Relaxed structures from a DFT study of W(NtBu)2(NMe2)2 adsorbed on Mo(110), with half a layer of O in threefold hollows (2×1)

They can include metastable forms and reference structures, such as a clean host or a free molecule. Learned potentials proposed many of the starting structures, and made any amorphous part.

A slab (C12H30Mo104N4O13W), relaxed in r2SCAN+rVV10 with the first 52 atoms held:
164
Lattice="13.7045 0 0 -5.4097 13.2607 0 0 0 32" pbc="T T F"
Mo 2.164 0.51 5
Mo 9.016 0.51 5
Mo -0.361 1.53 5
Mo 6.492 1.53 5
Mo 3.967 2.55 5
Mo 10.819 2.55 5
Mo 1.443 3.57 5
Mo 8.295 3.57 5
Mo -1.082 4.59 5
Mo 5.77 4.59 5
Mo 3.246 5.61 5
Mo 10.098 5.61 5
Mo 0.721 6.63 5
Mo 7.574 6.63 5
Mo -1.803 7.65 5
Mo 5.049 7.65 5
Mo 2.525 8.671 5
Mo 9.377 8.671 5
Mo 0 9.691 5
Mo 6.852 9.691 5
Mo -2.525 10.711 5
Mo 4.328 10.711 5
Mo 1.803 11.731 5
Mo 8.655 11.731 5
Mo -0.721 12.751 5
Mo 6.131 12.751 5
Mo 0 0 7.223
Mo 6.852 0 7.223
Mo 4.328 1.02 7.223
Mo 11.18 1.02 7.223
Mo 1.803 2.04 7.223
Mo 8.655 2.04 7.223
Mo -0.721 3.06 7.223
Mo 6.131 3.06 7.223
Mo 3.606 4.08 7.223
Mo 10.459 4.08 7.223
Mo 1.082 5.1 7.223
Mo 7.934 5.1 7.223
Mo -1.443 6.12 7.223
Mo 5.41 6.12 7.223
Mo 2.885 7.14 7.223
Mo 9.737 7.14 7.223
Mo 0.361 8.161 7.223
Mo 7.213 8.161 7.223
Mo -2.164 9.181 7.223
Mo 4.688 9.181 7.223
Mo 2.164 10.201 7.223
Mo 9.016 10.201 7.223
Mo -0.361 11.221 7.223
Mo 6.492 11.221 7.223
Mo -2.885 12.241 7.223
Mo 3.967 12.241 7.223
Mo 2.194 0.505 9.415
Mo -0.341 1.536 9.445
Mo 10.857 2.563 9.439
Mo 8.32 3.579 9.435
Mo 5.793 4.596 9.428
Mo 0.744 6.623 9.447
Mo -1.783 7.662 9.419
Mo 9.4 8.671 9.429
Mo 6.877 9.691 9.423
Mo 4.35 10.715 9.422
Mo 1.824 11.744 9.421
Mo -0.697 12.757 9.431
Mo 9.036 0.517 9.483
Mo 6.502 1.539 9.487
Mo 3.978 2.551 9.482
Mo 1.439 3.559 9.506
Mo -1.048 4.595 9.496
Mo 3.241 5.6 9.451
Mo 10.115 5.608 9.491
Mo 7.589 6.628 9.484
Mo 5.056 7.647 9.477
Mo 2.533 8.666 9.473
Mo 0.01 9.692 9.476
Mo -2.511 10.707 9.482
Mo 8.67 11.729 9.476
Mo 6.145 12.751 9.479
Mo 11.286 1.028 11.623
Mo 8.791 2.082 11.628
Mo 6.253 3.1 11.636
Mo 3.735 4.118 11.616
Mo -1.307 6.172 11.604
Mo 9.871 7.169 11.638
Mo 7.345 8.177 11.631
Mo 4.834 9.207 11.618
Mo 2.297 10.265 11.61
Mo -0.222 11.265 11.63
Mo -2.753 12.265 11.632
Mo -5.247 13.246 11.61
Mo 6.815 0.02 11.693
Mo 4.293 1.033 11.695
Mo 1.775 2.041 11.672
Mo 10.452 4.098 11.701
Mo 7.908 5.104 11.698
Mo 5.374 6.122 11.689
Mo 2.848 7.165 11.678
Mo 0.334 8.208 11.666
Mo -2.201 9.191 11.693
Mo 8.985 10.185 11.685
Mo 6.45 11.21 11.681
Mo 3.917 12.248 11.685
Mo -0.776 2.946 11.793
Mo 1.15 5.247 11.845
O 8.473 0.471 12.813
O 5.949 1.49 12.816
O 3.408 2.49 12.808
O 9.563 5.552 12.826
O 7.03 6.567 12.816
O 4.504 7.594 12.804
O 2.009 8.666 12.787
O -0.547 9.654 12.811
O -3.066 10.662 12.812
O 8.101 11.624 12.803
O 5.572 12.656 12.812
O 0.89 3.408 12.918
O -1.578 4.583 12.88
H 0.441 0.944 14.142
N 12.451 2.224 14.091
N 0.915 5.693 14.14
H 12.565 0.099 14.181
H 10.523 1.304 14.24
H -0.763 6.996 14.203
H 0.821 7.818 14.3
H 10.53 3.088 14.358
H 2.843 6.58 14.367
C 13.117 0.977 14.518
H 2.819 4.795 14.463
C 11.07 2.176 14.616
C 0.256 6.933 14.595
C 2.281 5.708 14.721
W -0.2 3.963 14.783
H 10.107 6.104 15.318
H 13.175 0.935 15.61
H 3.195 1.776 15.742
H 11.097 2.098 15.708
H 0.186 6.936 15.687
N 0.964 3.182 15.834
N -1.393 4.727 15.819
H 2.219 5.773 15.812
H -2.376 7.276 15.839
H 1.888 0.644 16.113
C 10.669 6.475 16.177
C 2.502 1.449 16.52
H 9.835 3.926 16.587
C 11.476 5.335 16.816
H 3.294 4.021 16.919
H 9.969 6.896 16.903
C 1.629 2.625 16.98
H 3.076 1.049 17.359
C 10.509 4.279 17.368
H -0.046 1.375 17.595
C 2.518 3.701 17.616
H -0.662 6.626 17.604
H 11.059 3.428 17.773
H 1.922 4.568 17.906
C 0.594 2.156 18.009
C -1.363 5.871 17.963
H 9.907 4.717 18.166
H -0.039 2.989 18.318
H -0.792 5.064 18.424
H 3.003 3.297 18.506
H -1.994 6.331 18.727
H 1.095 1.751 18.891

A slab (C12H30Mo104N4O13W), relaxed in r2SCAN+rVV10 with the first 52 atoms held:
164
Lattice="13.7045 0 0 -5.4097 13.2607 0 0 0 32" pbc="T T F"
Mo 2.164 0.51 5
Mo 9.016 0.51 5
Mo -0.361 1.53 5
Mo 6.492 1.53 5
Mo 3.967 2.55 5
Mo 10.819 2.55 5
Mo 1.443 3.57 5
Mo 8.295 3.57 5
Mo -1.082 4.59 5
Mo 5.77 4.59 5
Mo 3.246 5.61 5
Mo 10.098 5.61 5
Mo 0.721 6.63 5
Mo 7.574 6.63 5
Mo -1.803 7.65 5
Mo 5.049 7.65 5
Mo 2.525 8.671 5
Mo 9.377 8.671 5
Mo 0 9.691 5
Mo 6.852 9.691 5
Mo -2.525 10.711 5
Mo 4.328 10.711 5
Mo 1.803 11.731 5
Mo 8.655 11.731 5
Mo -0.721 12.751 5
Mo 6.131 12.751 5
Mo 0 0 7.223
Mo 6.852 0 7.223
Mo 4.328 1.02 7.223
Mo 11.18 1.02 7.223
Mo 1.803 2.04 7.223
Mo 8.655 2.04 7.223
Mo -0.721 3.06 7.223
Mo 6.131 3.06 7.223
Mo 3.606 4.08 7.223
Mo 10.459 4.08 7.223
Mo 1.082 5.1 7.223
Mo 7.934 5.1 7.223
Mo -1.443 6.12 7.223
Mo 5.41 6.12 7.223
Mo 2.885 7.14 7.223
Mo 9.737 7.14 7.223
Mo 0.361 8.161 7.223
Mo 7.213 8.161 7.223
Mo -2.164 9.181 7.223
Mo 4.688 9.181 7.223
Mo 2.164 10.201 7.223
Mo 9.016 10.201 7.223
Mo -0.361 11.221 7.223
Mo 6.492 11.221 7.223
Mo -2.885 12.241 7.223
Mo 3.967 12.241 7.223
Mo 2.188 0.517 9.431
Mo -0.331 1.525 9.416
Mo 10.84 2.558 9.447
Mo 8.333 3.583 9.439
Mo 5.795 4.599 9.434
Mo 3.268 5.616 9.427
Mo -1.781 7.643 9.447
Mo 9.397 8.682 9.418
Mo 6.875 9.691 9.429
Mo 4.352 10.711 9.423
Mo 1.825 11.735 9.422
Mo -0.701 12.764 9.421
Mo 9.03 0.51 9.479
Mo 6.51 1.537 9.483
Mo 3.977 2.559 9.487
Mo 1.452 3.571 9.483
Mo -1.087 4.579 9.508
Mo 10.133 5.616 9.497
Mo 0.716 6.62 9.451
Mo 7.591 6.629 9.489
Mo 5.064 7.649 9.483
Mo 2.531 8.667 9.477
Mo 0.008 9.686 9.473
Mo -2.515 10.712 9.476
Mo 8.669 11.728 9.482
Mo 6.145 12.75 9.477
Mo 0.132 0.025 11.632
Mo 11.341 1.006 11.612
Mo 8.761 2.047 11.62
Mo 6.265 3.102 11.627
Mo 3.728 4.12 11.636
Mo 1.21 5.138 11.616
Mo 9.874 7.192 11.604
Mo 7.347 8.19 11.634
Mo 4.82 9.197 11.631
Mo 2.309 10.227 11.618
Mo -0.229 11.286 11.609
Mo -2.747 12.285 11.631
Mo 6.802 0.008 11.685
Mo 4.289 1.04 11.694
Mo 1.767 2.053 11.696
Mo -0.752 3.062 11.677
Mo 7.929 5.118 11.699
Mo 5.382 6.124 11.695
Mo 2.85 7.142 11.688
Mo 0.324 8.185 11.678
Mo -2.191 9.227 11.668
Mo 8.979 10.211 11.693
Mo 6.461 11.206 11.686
Mo 3.926 12.23 11.682
Mo 10.402 3.967 11.802
Mo -1.374 6.267 11.849
O 8.456 0.417 12.811
O 5.948 1.491 12.813
O 3.424 2.51 12.817
O 0.882 3.51 12.809
O 7.035 6.57 12.82
O 4.506 7.587 12.815
O 1.98 8.614 12.803
O -0.514 9.687 12.784
O -3.07 10.673 12.812
O 8.115 11.682 12.812
O 5.577 12.646 12.804
O -1.637 4.43 12.928
O 9.602 5.611 12.881
N 9.93 3.263 14.102
N -1.576 6.709 14.144
H 10.04 1.137 14.173
H 11.622 1.981 14.194
H 7.999 2.35 14.235
H -3.222 8.05 14.216
H 8.01 4.135 14.341
H -1.621 8.832 14.334
H 0.318 5.782 14.431
H 0.364 7.568 14.37
C 10.582 2.011 14.537
C 8.545 3.223 14.612
C -2.209 7.957 14.615
C -0.206 6.696 14.712
W 10.996 4.99 14.798
H 7.689 7.166 15.05
H 10.601 1.958 15.628
H 8.556 3.153 15.705
H -2.285 7.943 15.707
H 8.842 8.366 15.664
H 0.95 3.373 15.805
N -1.523 4.237 15.85
N 9.812 5.787 15.821
H -0.256 6.738 15.806
C 8.157 7.566 15.951
H 7.251 5.059 16.408
H 12.82 1.72 16.546
H 1.027 4.965 16.572
H 7.382 8.001 16.586
C 0.715 3.93 16.714
C 8.897 6.453 16.709
C -0.787 3.842 17.022
C 7.873 5.431 17.223
C 12.571 2.39 17.37
H 1.29 3.513 17.543
H 11.508 2.291 17.599
H 10.421 7.741 17.581
H 8.378 4.588 17.698
C 9.644 7.049 17.908
H -0.972 5.793 17.957
H 7.223 5.905 17.96
H -0.564 2.082 18.249
C -1.148 4.744 18.203
H 11.503 4.624 18.455
H 10.109 6.266 18.505
H 8.945 7.599 18.541
H -0.548 4.486 19.079

The free adsorbate (C12H30N4W), relaxed in r2SCAN+rVV10:
47
C12H30N4W
W 0.038 -0.008 -0.783
C -1.172 1.926 2.249
C -2.064 1.367 1.136
C -2.946 2.485 0.566
C -2.942 0.237 1.684
N -1.245 0.847 0.077
H -0.525 2.71 1.856
H -0.542 1.134 2.657
H -1.777 2.343 3.058
H -3.571 2.099 -0.241
H -3.594 2.898 1.342
H -2.326 3.289 0.168
H -2.316 -0.565 2.08
H -3.566 -0.176 0.89
H -3.59 0.604 2.483
C 0.95 -1.906 2.376
C 1.945 -1.341 1.357
C 2.741 -0.191 1.984
C 2.9 -2.447 0.895
N 1.233 -0.844 0.213
H 0.266 -1.123 2.706
H 0.361 -2.706 1.923
H 1.473 -2.305 3.248
H 3.439 0.226 1.256
H 2.064 0.603 2.304
H 3.308 -0.541 2.85
H 2.339 -3.265 0.44
H 3.469 -2.843 1.739
H 3.601 -2.057 0.154
C -0.192 -2.603 -2.324
N -0.827 -1.367 -1.908
C -2.173 -1.25 -2.435
H 0.802 -2.687 -1.889
H -0.787 -3.471 -2.007
H -0.098 -2.65 -3.418
H -2.647 -0.338 -2.076
H -2.788 -2.107 -2.124
H -2.169 -1.231 -3.533
C 0.416 2.553 -2.351
N 1.008 1.328 -1.849
C 2.399 1.202 -2.242
H -0.615 2.644 -2.016
H 0.428 2.577 -3.449
H 0.977 3.429 -1.997
H 2.835 0.299 -1.82
H 2.98 2.067 -1.893
H 2.499 1.158 -3.335

A slab (C12H30Mo104N4O13W), relaxed in rev-vdW-DF2 with the first 52 atoms held:
164
Lattice="13.7223 0 0 -5.4167 13.278 0 0 0 32.0416" pbc="T T F"
Mo 2.167 0.511 5.007
Mo 9.028 0.511 5.007
Mo -0.361 1.532 5.007
Mo 6.5 1.532 5.007
Mo 3.972 2.553 5.007
Mo 10.833 2.553 5.007
Mo 1.445 3.575 5.007
Mo 8.306 3.575 5.007
Mo -1.083 4.596 5.007
Mo 5.778 4.596 5.007
Mo 3.25 5.617 5.007
Mo 10.111 5.617 5.007
Mo 0.722 6.639 5.007
Mo 7.584 6.639 5.007
Mo -1.805 7.66 5.007
Mo 5.056 7.66 5.007
Mo 2.528 8.682 5.007
Mo 9.389 8.682 5.007
Mo 0 9.704 5.007
Mo 6.861 9.704 5.007
Mo -2.528 10.725 5.007
Mo 4.334 10.725 5.007
Mo 1.805 11.746 5.007
Mo 8.666 11.746 5.007
Mo -0.722 12.768 5.007
Mo 6.139 12.768 5.007
Mo 0 0 7.232
Mo 6.861 0 7.232
Mo 4.334 1.021 7.232
Mo 11.195 1.021 7.232
Mo 1.805 2.043 7.232
Mo 8.666 2.043 7.232
Mo -0.722 3.064 7.232
Mo 6.139 3.064 7.232
Mo 3.611 4.085 7.232
Mo 10.473 4.085 7.232
Mo 1.083 5.107 7.232
Mo 7.944 5.107 7.232
Mo -1.445 6.128 7.232
Mo 5.417 6.128 7.232
Mo 2.889 7.149 7.232
Mo 9.75 7.149 7.232
Mo 0.361 8.172 7.232
Mo 7.222 8.172 7.232
Mo -2.167 9.193 7.232
Mo 4.694 9.193 7.232
Mo 2.167 10.214 7.232
Mo 9.028 10.214 7.232
Mo -0.362 11.236 7.232
Mo 6.5 11.236 7.232
Mo -2.889 12.257 7.232
Mo 3.972 12.257 7.232
Mo 2.199 0.507 9.429
Mo 10.875 2.566 9.447
Mo 8.332 3.583 9.444
Mo 5.804 4.601 9.438
Mo -1.78 7.674 9.429
Mo 9.415 8.682 9.441
Mo 6.889 9.703 9.436
Mo 4.36 10.729 9.435
Mo 1.829 11.76 9.432
Mo -0.696 12.773 9.441
Mo 9.048 0.519 9.495
Mo -0.337 1.54 9.46
Mo 6.511 1.541 9.5
Mo 3.983 2.555 9.494
Mo 1.438 3.568 9.53
Mo -1.045 4.597 9.506
Mo 3.244 5.607 9.465
Mo 10.129 5.616 9.498
Mo 0.746 6.629 9.458
Mo 7.6 6.638 9.497
Mo 5.064 7.657 9.49
Mo 2.537 8.679 9.485
Mo 0.012 9.707 9.489
Mo -2.512 10.722 9.496
Mo 8.683 11.745 9.489
Mo 6.156 12.766 9.489
Mo 11.308 1.02 11.627
Mo 8.809 2.082 11.641
Mo 3.749 4.12 11.625
Mo -1.285 6.184 11.616
Mo 9.897 7.176 11.646
Mo 7.363 8.185 11.649
Mo 4.852 9.217 11.636
Mo 2.309 10.278 11.622
Mo -0.215 11.273 11.647
Mo -2.747 12.276 11.649
Mo -5.246 13.259 11.627
Mo 6.835 0.019 11.704
Mo 4.31 1.032 11.703
Mo 1.781 2.048 11.691
Mo 6.271 3.099 11.652
Mo 10.477 4.106 11.701
Mo 7.929 5.112 11.706
Mo 5.394 6.134 11.694
Mo 2.863 7.182 11.683
Mo 0.344 8.218 11.69
Mo -2.191 9.203 11.706
Mo 9.009 10.2 11.697
Mo 6.471 11.228 11.695
Mo 3.936 12.267 11.698
Mo -0.764 2.945 11.822
Mo 1.167 5.25 11.9
O 8.485 0.466 12.837
O 5.958 1.484 12.84
O 3.416 2.474 12.828
O 9.577 5.552 12.844
O 7.041 6.57 12.841
O 4.504 7.597 12.83
O 2.009 8.677 12.805
O -0.543 9.662 12.844
O -3.068 10.667 12.84
O 8.114 11.636 12.832
O 5.586 12.677 12.838
O -1.577 4.591 12.865
O 0.888 3.408 12.978
H 12.683 0.175 14.199
H 0.518 1.085 14.236
N 12.488 2.303 14.157
N 1.226 5.61 14.217
H 10.598 1.3 14.349
H 3.335 5.959 14.314
H 10.521 3.097 14.367
H 2.857 4.22 14.371
H -0.023 7.322 14.441
C 13.193 1.073 14.579
C 11.106 2.222 14.682
C 2.59 5.236 14.69
H 10.804 7.072 14.686
H 1.72 7.642 14.666
W -0.219 4.095 14.817
C 0.915 6.916 14.845
H 9.589 4.974 15.45
N -1.448 5.073 15.621
H 13.212 1.001 15.679
C -2.606 7.215 15.732
H -1.696 7.83 15.748
H 11.125 2.206 15.787
H 2.618 5.263 15.791
H 0.799 6.785 15.935
N 0.732 3.333 16.095
H 10.322 7.767 16.257
C -2.377 5.848 16.406
C 10.004 5.092 16.461
H 1.918 0.991 16.697
H 3.126 2.298 16.696
H 10.133 4.101 16.919
H 9.285 5.664 17.066
C 2.28 1.869 17.252
C 1.158 2.911 17.409
H -0.395 1.387 17.673
H 2.579 4.546 17.727
C -1.833 6.054 17.829
H -0.861 6.569 17.801
H 2.638 1.535 18.237
C -0.034 2.3 18.168
H -0.864 3.018 18.221
C 1.681 4.125 18.2
H 0.913 4.908 18.26
H -1.702 5.09 18.34
H -2.53 6.668 18.419
H 0.267 2.033 19.192
H 1.95 3.817 19.222

A slab (C12H30Mo104N4O13W), relaxed in vdW-DF2 with the first 52 atoms held:
164
Lattice="14.0718 0 0 -5.5546 13.6161 0 0 0 32.8576" pbc="T T F"
Mo 2.222 0.524 5.134
Mo 9.258 0.524 5.134
Mo -0.371 1.571 5.134
Mo 6.666 1.571 5.134
Mo 4.073 2.618 5.134
Mo 11.109 2.618 5.134
Mo 1.482 3.666 5.134
Mo 8.517 3.666 5.134
Mo -1.111 4.713 5.134
Mo 5.925 4.713 5.134
Mo 3.333 5.76 5.134
Mo 10.369 5.76 5.134
Mo 0.74 6.808 5.134
Mo 7.777 6.808 5.134
Mo -1.851 7.855 5.134
Mo 5.184 7.855 5.134
Mo 2.593 8.903 5.134
Mo 9.628 8.903 5.134
Mo 0 9.951 5.134
Mo 7.036 9.951 5.134
Mo -2.593 10.998 5.134
Mo 4.444 10.998 5.134
Mo 1.851 12.045 5.134
Mo 8.887 12.045 5.134
Mo -0.74 13.093 5.134
Mo 6.295 13.093 5.134
Mo 0 0 7.417
Mo 7.036 0 7.417
Mo 4.444 1.047 7.417
Mo 11.48 1.047 7.417
Mo 1.851 2.095 7.417
Mo 8.887 2.095 7.417
Mo -0.74 3.142 7.417
Mo 6.295 3.142 7.417
Mo 3.703 4.189 7.417
Mo 10.739 4.189 7.417
Mo 1.111 5.237 7.417
Mo 8.147 5.237 7.417
Mo -1.482 6.284 7.417
Mo 5.555 6.284 7.417
Mo 2.962 7.331 7.417
Mo 9.998 7.331 7.417
Mo 0.371 8.38 7.417
Mo 7.406 8.38 7.417
Mo -2.222 9.427 7.417
Mo 4.814 9.427 7.417
Mo 2.222 10.474 7.417
Mo 9.258 10.474 7.417
Mo -0.371 11.522 7.417
Mo 6.666 11.522 7.417
Mo -2.962 12.569 7.417
Mo 4.073 12.569 7.417
Mo 2.257 0.521 9.667
Mo 9.274 0.53 9.735
Mo -0.345 1.58 9.701
Mo 6.672 1.576 9.744
Mo 4.082 2.616 9.735
Mo 11.152 2.633 9.686
Mo 8.541 3.673 9.685
Mo 5.954 4.719 9.674
Mo 3.322 5.746 9.709
Mo 10.382 5.758 9.74
Mo 0.763 6.795 9.699
Mo 7.791 6.804 9.739
Mo -1.827 7.867 9.671
Mo 5.189 7.851 9.731
Mo 2.598 8.896 9.728
Mo 9.653 8.904 9.684
Mo 0.008 9.951 9.73
Mo 7.062 9.951 9.677
Mo -2.58 10.993 9.741
Mo 4.469 11.001 9.679
Mo 8.9 12.043 9.73
Mo 1.876 12.058 9.674
Mo -0.715 13.097 9.684
Mo 6.307 13.089 9.73
Mo 1.468 3.654 9.786
Mo -1.073 4.712 9.75
Mo 11.597 1.058 11.915
Mo 9.046 2.143 11.935
Mo 3.863 4.228 11.912
Mo -1.307 6.343 11.918
Mo 10.155 7.373 11.944
Mo 7.554 8.411 11.947
Mo 4.981 9.465 11.936
Mo 2.368 10.552 11.924
Mo -0.211 11.571 11.945
Mo -2.819 12.607 11.949
Mo -5.366 13.605 11.913
Mo 6.981 0.014 12.01
Mo 4.392 1.051 12.011
Mo 1.798 2.1 12.004
Mo 6.428 3.195 11.951
Mo 10.719 4.205 12.001
Mo 8.104 5.234 12.009
Mo 5.51 6.285 11.993
Mo 2.908 7.357 11.983
Mo 0.326 8.423 11.988
Mo -2.276 9.429 12.013
Mo 9.211 10.456 12.004
Mo 6.61 11.509 12.002
Mo 4.011 12.572 12.004
Mo -0.807 3.015 12.132
Mo 1.202 5.405 12.234
O 8.691 0.488 13.134
O 6.102 1.538 13.138
O 3.489 2.548 13.129
O 9.811 5.705 13.138
O 7.211 6.75 13.137
O 4.604 7.795 13.124
O 2.046 8.908 13.104
O -0.568 9.914 13.139
O -3.154 10.953 13.137
O 8.309 11.956 13.129
O 5.723 13.024 13.132
O -1.636 4.711 13.164
O 0.885 3.498 13.311
N 1.303 5.727 14.648
H 12.932 0.218 14.683
N 12.818 2.361 14.666
H 3.416 6.126 14.735
H 0.437 1.05 14.754
H 10.884 1.435 14.804
H 2.989 4.391 14.789
H 10.87 3.218 14.852
H 0.004 7.409 14.921
H 1.73 7.802 15.015
C 13.47 1.078 15.085
C 2.702 5.389 15.114
C 11.407 2.325 15.168
W -0.123 4.129 15.291
H 10.695 6.69 15.267
C 0.975 7.058 15.267
H -2.049 7.745 15.798
N -1.354 5.115 16.118
C -2.841 7.073 16.137
H 13.467 0.992 16.176
H 2.741 5.416 16.206
H 11.396 2.289 16.264
H 0.942 6.957 16.357
N 0.869 3.35 16.55
H 10.068 4.628 16.589
H 10.534 7.652 16.75
C -2.254 5.894 16.963
H 3.093 1.995 17.158
H 1.725 0.881 17.286
C 10.655 4.979 17.439
C 2.227 1.724 17.766
C 1.262 2.934 17.897
H -0.666 7.089 17.89
H 11.039 4.114 17.984
H 2.915 4.36 18.098
H 9.994 5.543 18.102
H -0.523 1.705 18.236
C -1.487 6.44 18.198
C 1.988 4.106 18.613
H 1.351 4.992 18.646
C 0.004 2.533 18.714
H 2.575 1.405 18.751
H -0.684 3.375 18.8
H -1.077 5.621 18.793
H -2.162 7.021 18.831
H 2.236 3.817 19.637
H 0.295 2.217 19.719
